Relaxed surfaces of LiGaSiSe4 (I-4)

Miller indices refer to the conventional cell with roughly a = 5.9 Å, c = 9.6 Å. A slab's termination, or an adsorbate's site, needn't be the most stable one. Unless it was free, the lattice is the bulk crystal's, which may come from another functional.

A (100) slab (4 Ga, 4 Li, 16 Se and 4 Si atoms), relaxed in r2SCAN:
28
Lattice="5.9588 0 0 0 9.8027 0 0 0 25.937" pbc="T T F"
Se 1.817 8.674 6.924
Se 4.407 6.165 7.146
Si 2.913 7.461 8.323
Li 0.177 9.518 8.548
Ga 5.657 5.403 8.947
Se 1.684 6.163 9.851
Se 4.318 8.397 9.937
Se 4.633 3.521 9.989
Se 1.477 1.318 10.124
Ga 3.021 9.765 11.427
Si 0.029 2.423 11.499
Li 3 4.775 11.543
Se 4.494 1.295 12.807
Se 1.323 3.55 12.984
Se 1.656 8.451 12.953
Se 4.444 6.196 13.13
Si 2.951 7.325 14.438
Li 5.938 9.676 14.394
Ga 5.917 4.863 14.51
Se 1.503 6.22 15.813
Se 4.305 8.423 15.948
Se 4.62 3.495 16
Se 1.295 1.262 16.086
Ga 3.281 0.502 16.99
Li 2.802 4.617 17.389
Si 0.066 2.559 17.614
Se 4.531 1.263 18.791
Se 1.162 3.773 19.013

A (100) slab (4 Ga, 4 Li, 16 Se and 4 Si atoms), relaxed in r2SCAN with the first 10 atoms held:
28
Lattice="5.9588 0 0 0 9.8027 0 0 0 25.8474" pbc="T T F"
Li 0 0 11.519
Ga 0 4.901 11.519
Si 2.979 7.352 11.519
Se 1.51 6.234 12.859
Se 4.62 3.569 13.029
Se 4.319 8.47 12.989
Se 1.469 1.332 13.16
Ga 2.979 0 14.499
Si 0 2.451 14.499
Li 2.979 4.901 14.499
Se 4.397 3.663 7.047
Se 4.916 9.137 7.209
Se 0.745 0.928 7.394
Si 5.471 2.614 8.606
Li 2.944 4.833 8.64
Ga 3.133 0.062 8.719
Se 1.173 3.552 9.909
Se 1.675 8.378 9.959
Se 4.214 1.557 10.204
Se 4.44 6.226 10.192
Se 4.527 1.288 15.866
Se 1.383 3.557 16.007
Se 1.719 8.408 15.972
Se 4.304 6.115 16.229
Ga 0.412 5.487 17.028
Li 5.56 9.067 17.218
Si 3.218 7.716 17.675
Se 1.564 6.461 18.817

A (301) slab (6 Ga, 6 Li, 24 Se and 6 Si atoms), relaxed in r2SCAN with the first 17 atoms held:
42
Lattice="5.9588 0 0 -2.9794 15.0029 0 0 0 26.9904" pbc="T T F"
Se 1.64 8.594 11.24
Se -1.469 11.239 11.602
Ga 0 4.804 11.971
Se 1.339 13.405 12.174
Si 2.979 7.206 12.458
Se 1.469 0.98 12.87
Li 0 9.607 12.945
Se 4.62 3.198 13.187
Se 1.51 5.844 13.549
Ga 0 14.411 13.918
Se 4.319 8.01 14.12
Si 0 1.81 14.405
Se 1.469 10.588 14.817
Li 2.979 4.212 14.891
Se -1.339 12.806 15.133
Se 4.489 0.448 15.495
Ga 2.979 9.016 15.865
Se 1.301 2.152 6.967
Se 4.683 4.675 7.243
Si -0.166 3.225 8.381
Ga 2.549 1.141 8.636
Se 1.277 11.752 8.932
Li 3.112 5.124 9.075
Se -1.454 14.073 9.292
Se 4.56 1.658 9.635
Se 1.249 3.78 10.148
Ga 2.577 10.598 10.494
Si -0.063 12.729 10.506
Se 4.42 6.373 10.891
Li 5.907 0.05 11.083
Se 1.352 2.613 16.078
Si 0.067 11.475 16.45
Se 4.348 5.209 16.73
Li 2.778 13.466 16.755
Se 1.682 7.361 17.081
Se -1.48 10.063 17.409
Ga 0.368 4.298 17.488
Se 1.075 12.379 18.142
Si 3.108 6.173 18.49
Li -0.112 8.328 18.692
Se 1.663 4.61 19.381
Se 4.236 7.052 20.09

A (101) slab (3 Ga, 3 Li, 12 Se and 3 Si atoms), relaxed in r2SCAN with the first 7 atoms held:
21
Lattice="5.9588 0 0 -2.9794 5.7359 0 0 0 27.8055" pbc="T T F"
Se 1.469 0.287 12.122
Ga 0 4.188 12.574
Se 4.62 2.265 13.172
Si 0 0.547 13.847
Se 1.51 4.631 14.411
Li 2.979 2.641 15.12
Se 1.339 0.739 15.684
Se 1.213 4.086 6.876
Se 1.261 0.312 8.229
Ga 2.208 2.553 8.41
Si -0.271 4.332 8.561
Se 4.509 2.357 8.751
Li 5.652 0.563 10.344
Se 1.191 4.151 10.361
Se 4.443 2.892 17.142
Ga -0.027 1.107 17.742
Se 1.657 4.864 18.137
Si 3.056 3.215 18.974
Se 1.54 1.544 19.482
Li -0.159 5.105 19.948
Se 4.134 3.488 20.843

A (211) slab (4 Ga, 4 Li, 16 Se and 4 Si atoms), relaxed in r2SCAN with the first 11 atoms held:
28
Lattice="6.4635 0 0 -1.7767 10.4706 0 0 0 23.9316" pbc="T T F"
Se 2.363 9.33 9.977
Se 1.902 5.844 10.715
Li 3.717 1.229 10.887
Se 1.273 2.009 11.098
Si 1.455 7.927 11.53
Se -0.688 8.676 11.759
Ga 0.97 4.154 12.173
Se 5.11 4.709 12.549
Se 4.648 1.224 13.287
Li 4.687 7.08 13.459
Se 2.243 7.859 13.67
Se 1.628 3.802 7.675
Se 0.79 0.1 8.041
Se 4.684 6.754 8.117
Li 0.44 5.805 8.617
Se 4.744 2.58 8.784
Ga 3.636 4.728 8.871
Si 0.556 2.183 8.982
Ga 4.678 8.806 9.578
Si 4.26 3.292 14.233
Se 2.093 4.116 14.279
Ga 1.949 10.04 14.742
Se 1.45 0.26 15.196
Li 0.713 2.651 15.847
Se -0.893 7.006 15.935
Si -1.503 9.021 16.025
Se 4.894 3.421 16.298
Se 3.032 9.744 16.868
